Relaxed surfaces of Sc3TaHf4N8 (R-3m)

Miller indices refer to the conventional cell with roughly a = 6.4 Å, c = 15.6 Å. A slab's termination, or an adsorbate's site, needn't be the most stable one. Unless it was free, the lattice is the bulk crystal's, which may come from another functional.

A (01-12) slab (8 Hf, 16 N, 6 Sc and 2 Ta atoms), relaxed in r2SCAN with the first 16 atoms held:
32
Lattice="6.3425 0 0 0 6.3596 0 0 0 21.7556" pbc="T T F"
N 3.171 6.348 9.737
N 0 0.001 9.751
Sc 1.586 1.598 9.751
Sc 4.757 1.598 9.751
N 0 3.208 9.765
N 3.171 3.196 9.75
Hf 1.586 4.778 9.751
Hf 4.757 4.778 9.751
Hf 0 0.017 11.996
Sc 3.171 0.017 11.996
N 1.582 1.61 12.001
N 4.761 1.61 12.001
Hf 0 3.197 11.996
Ta 3.171 3.197 11.996
N 1.582 4.783 11.991
N 4.761 4.783 11.991
N 1.587 4.789 7.45
N 4.755 4.789 7.45
N 1.59 1.56 7.465
N 4.753 1.56 7.465
Hf 3.171 0.009 7.603
Sc 0 3.172 7.558
Hf 3.171 3.186 7.619
Ta 0 6.336 7.7
Hf 1.607 1.627 14.129
Hf 4.736 1.627 14.129
N 0 0.061 14.223
Sc 1.608 4.783 14.17
Sc 4.735 4.783 14.17
N 3.171 0.07 14.27
N 0 3.166 14.254
N 3.171 3.19 14.271

A (01-12) slab (8 Hf, 16 N, 6 Sc and 2 Ta atoms), relaxed in r2SCAN with the first 16 atoms held:
32
Lattice="6.3425 0 0 0 6.3596 0 0 0 21.7556" pbc="T T F"
N 1.59 1.56 6.215
N 4.753 1.56 6.215
N 1.587 4.789 6.2
N 4.755 4.789 6.2
Sc 0 3.172 6.308
Hf 3.171 0.009 6.353
Hf 3.171 3.186 6.369
Ta 0 6.336 6.45
N 0 0.001 8.501
Sc 1.586 1.598 8.501
Sc 4.757 1.598 8.501
N 0 3.208 8.515
N 3.171 3.196 8.5
Hf 1.586 4.778 8.501
Hf 4.757 4.778 8.501
N 3.171 6.348 8.487
Hf 0 3.216 10.708
Ta 3.171 3.232 10.666
Hf 0 6.346 10.664
Sc 3.171 6.351 10.71
N 1.592 1.614 10.809
N 4.751 1.614 10.809
N 1.592 4.783 10.793
N 4.751 4.783 10.793
Hf 1.596 1.613 12.886
Hf 4.746 1.613 12.886
Sc 1.6 4.787 12.926
Sc 4.743 4.787 12.926
N 0 0.058 12.956
N 3.171 0.067 13.03
N 0 3.16 13.007
N 3.171 3.176 12.956

A (01-12) slab with H added as an adsorbate (1 H, 8 Hf, 16 N, 6 Sc and 2 Ta atoms), relaxed in r2SCAN with the first 16 atoms held:
33
Lattice="6.3425 0 0 0 6.3596 0 0 0 21.7556" pbc="T T F"
N 3.171 0.07 6.235
N 3.171 3.19 6.234
N 0 0.061 6.283
N 0 3.166 6.251
Sc 1.608 4.783 6.336
Sc 4.735 4.783 6.336
Hf 1.607 1.627 6.377
Hf 4.736 1.627 6.377
Hf 0 0.017 8.51
Sc 3.171 0.017 8.51
N 1.582 1.61 8.504
N 4.761 1.61 8.504
Hf 0 3.197 8.51
Ta 3.171 3.197 8.51
N 1.582 4.783 8.515
N 4.761 4.783 8.515
Sc 1.561 1.595 10.733
Sc 4.782 1.595 10.733
Hf 1.558 4.777 10.729
Hf 4.785 4.778 10.73
N 0.001 0.008 10.753
N 0 3.194 10.805
N 3.172 3.192 10.816
N 3.171 6.352 10.845
Hf 3.172 0.013 12.942
Hf 3.172 3.171 12.892
N 1.598 1.565 13.01
N 4.747 1.564 13.009
Sc 0.001 3.167 12.99
N 1.592 4.79 13.007
N 4.752 4.79 13.006
Ta 0 6.346 12.996
H 6.339 6.345 14.815

A (01-12) slab with H added as an adsorbate (1 H, 8 Hf, 16 N, 6 Sc and 2 Ta atoms), relaxed in r2SCAN with the first 16 atoms held:
33
Lattice="6.3425 0 0 0 6.3596 0 0 0 21.7556" pbc="T T F"
N 1.59 1.56 6.215
N 4.753 1.56 6.215
N 1.587 4.789 6.2
N 4.755 4.789 6.2
Sc 0 3.172 6.308
Hf 3.171 0.009 6.353
Hf 3.171 3.186 6.369
Ta 0 6.336 6.45
N 0 0.001 8.501
Sc 1.586 1.598 8.501
Sc 4.757 1.598 8.501
N 0 3.208 8.515
N 3.171 3.196 8.5
Hf 1.586 4.778 8.501
Hf 4.757 4.778 8.501
N 3.171 6.348 8.487
Hf 0.035 0.01 10.698
Sc 3.147 0.012 10.723
Hf 0.04 3.201 10.72
Ta 3.116 3.213 10.672
N 1.586 1.612 10.782
N 4.751 1.62 10.813
N 1.587 4.794 10.805
N 4.751 4.775 10.787
N 6.326 0.053 12.931
Hf 4.733 1.615 12.89
N 3.163 3.173 12.897
Sc 4.737 4.793 12.916
N 3.174 0.058 12.987
N 6.322 3.17 12.953
Sc 1.593 4.785 12.961
Hf 1.582 1.603 13.155
H 1.58 1.673 15.052

A (01-12) slab with H added as an adsorbate (1 H, 8 Hf, 16 N, 6 Sc and 2 Ta atoms), relaxed in r2SCAN with the first 16 atoms held:
33
Lattice="6.3425 0 0 0 6.3596 0 0 0 21.7556" pbc="T T F"
N 3.171 0.07 6.235
N 3.171 3.19 6.234
N 0 0.061 6.283
N 0 3.166 6.251
Sc 1.608 4.783 6.336
Sc 4.735 4.783 6.336
Hf 1.607 1.627 6.377
Hf 4.736 1.627 6.377
Hf 0 0.017 8.51
Sc 3.171 0.017 8.51
N 1.582 1.61 8.504
N 4.761 1.61 8.504
Hf 0 3.197 8.51
Ta 3.171 3.197 8.51
N 1.582 4.783 8.515
N 4.761 4.783 8.515
Sc 1.602 1.635 10.722
Sc 4.741 1.635 10.722
Hf 1.596 4.736 10.719
Hf 4.747 4.735 10.719
N 0 0.008 10.794
N 0 3.191 10.801
N 3.171 3.191 10.782
N 3.171 6.35 10.836
Ta 0 0.013 12.79
Hf 3.172 0.004 12.928
N 1.565 1.536 13.005
N 4.779 1.536 13.005
Sc 0 3.172 12.979
N 1.571 4.816 12.997
N 4.773 4.816 12.997
Hf 3.172 3.17 13.123
H 3.172 3.188 15.011

A (01-12) slab with N added as an adsorbate (8 Hf, 17 N, 6 Sc and 2 Ta atoms), relaxed in r2SCAN with the first 16 atoms held:
33
Lattice="6.3425 0 0 0 6.3596 0 0 0 21.7556" pbc="T T F"
N 3.171 0.07 6.235
N 3.171 3.19 6.234
N 0 0.061 6.283
N 0 3.166 6.251
Sc 1.608 4.783 6.336
Sc 4.735 4.783 6.336
Hf 1.607 1.627 6.377
Hf 4.736 1.627 6.377
Hf 0 0.017 8.51
Sc 3.171 0.017 8.51
N 1.582 1.61 8.504
N 4.761 1.61 8.504
Hf 0 3.197 8.51
Ta 3.171 3.197 8.51
N 1.582 4.783 8.515
N 4.761 4.783 8.515
Hf 1.56 4.777 10.744
Hf 4.783 4.777 10.744
N 0 6.337 10.694
Sc 1.556 1.592 10.757
Sc 4.786 1.592 10.757
N 0 3.201 10.841
N 3.171 3.191 10.852
N 3.171 6.349 10.881
Hf 3.171 3.162 12.933
Hf 3.171 0.013 12.991
N 1.625 1.596 13.014
N 4.718 1.596 13.014
N 1.619 4.778 12.976
N 4.724 4.778 12.976
Sc 0 3.182 13.055
Ta 0 0.018 13.427
N 0 6.341 15.149

A (01-12) slab with N added as an adsorbate (8 Hf, 17 N, 6 Sc and 2 Ta atoms), relaxed in r2SCAN with the first 16 atoms held:
33
Lattice="6.3425 0 0 0 6.3596 0 0 0 21.7556" pbc="T T F"
N 3.171 0.07 6.235
N 3.171 3.19 6.234
N 0 0.061 6.283
N 0 3.166 6.251
Sc 1.608 4.783 6.336
Sc 4.735 4.783 6.336
Hf 1.607 1.627 6.377
Hf 4.736 1.627 6.377
Hf 0 0.017 8.51
Sc 3.171 0.017 8.51
N 1.582 1.61 8.504
N 4.761 1.61 8.504
Hf 0 3.197 8.51
Ta 3.171 3.197 8.51
N 1.582 4.783 8.515
N 4.761 4.783 8.515
Sc 1.588 1.583 10.738
Hf 1.588 4.793 10.742
Sc 4.763 1.565 10.759
N 3.19 3.192 10.802
N 6.333 3.203 10.791
Hf 4.763 4.802 10.755
N 6.336 6.348 10.81
N 3.171 6.341 10.881
N 1.634 1.701 12.843
N 1.632 4.639 12.848
Hf 3.193 3.154 12.889
Sc 0.027 3.164 12.974
N 4.738 4.808 13.045
N 4.731 1.549 13.098
Ta 0.057 0.009 13.215
Hf 3.009 0.006 13.226
N 1.202 6.355 14.622

A (01-12) slab (8 Hf, 16 N, 6 Sc and 2 Ta atoms), relaxed in r2SCAN with the first 16 atoms held:
32
Lattice="6.3425 0 0 0 6.3596 0 0 0 21.7556" pbc="T T F"
N 3.171 0.07 6.235
N 3.171 3.19 6.234
N 0 0.061 6.283
N 0 3.166 6.251
Sc 1.608 4.783 6.336
Sc 4.735 4.783 6.336
Hf 1.607 1.627 6.377
Hf 4.736 1.627 6.377
Hf 0 0.017 8.51
Sc 3.171 0.017 8.51
N 1.582 1.61 8.504
N 4.761 1.61 8.504
Hf 0 3.197 8.51
Ta 3.171 3.197 8.51
N 1.582 4.783 8.515
N 4.761 4.783 8.515
N 0 0.028 10.734
Sc 1.575 1.611 10.721
Sc 4.767 1.611 10.721
Hf 1.563 4.773 10.738
Hf 4.779 4.773 10.738
N 0 3.188 10.781
N 3.171 3.194 10.819
N 3.171 6.355 10.821
Ta 0 6.332 12.801
Hf 3.171 0.015 12.913
Hf 3.171 3.187 12.909
N 1.586 1.557 13.034
N 4.756 1.557 13.034
Sc 0 3.171 12.958
N 1.586 4.797 13.051
N 4.757 4.797 13.051
